Relaxed structures from a DFT study of gaseous COF2; name: carbonyl fluoride

They can include metastable forms and fragments. An ion may have rearranged or come apart. Learned potentials proposed many of the starting structures.

The neutral form of COF2 (1 C, 2 F and 1 O atoms, singlet), relaxed in ωB97X-D3(BJ):
4
pbc="F F F"
C -0.085 -0.042 0.002
O -1.134 -0.561 0.025
F 0.802 -0.042 0.974
F 0.417 0.646 -1.001

The cation of COF2 (1 C, 2 F and 1 O atoms, charge +1, doublet), relaxed in ωB97X-D3(BJ):
4
pbc="F F F"
C 0.005 0.007 0.001
O -0.774 -0.981 -0.156
F -0.352 1.139 -0.372
F 1.12 -0.164 0.527

The anion of COF2 (1 C, 2 F and 1 O atoms, charge -1, doublet), relaxed in ωB97X-D3(BJ):
4
pbc="F F F"
C 0.047 -0.292 -0.135
O -1.119 -0.641 -0.004
F 0.777 0.039 1.078
F 0.294 0.894 -0.939
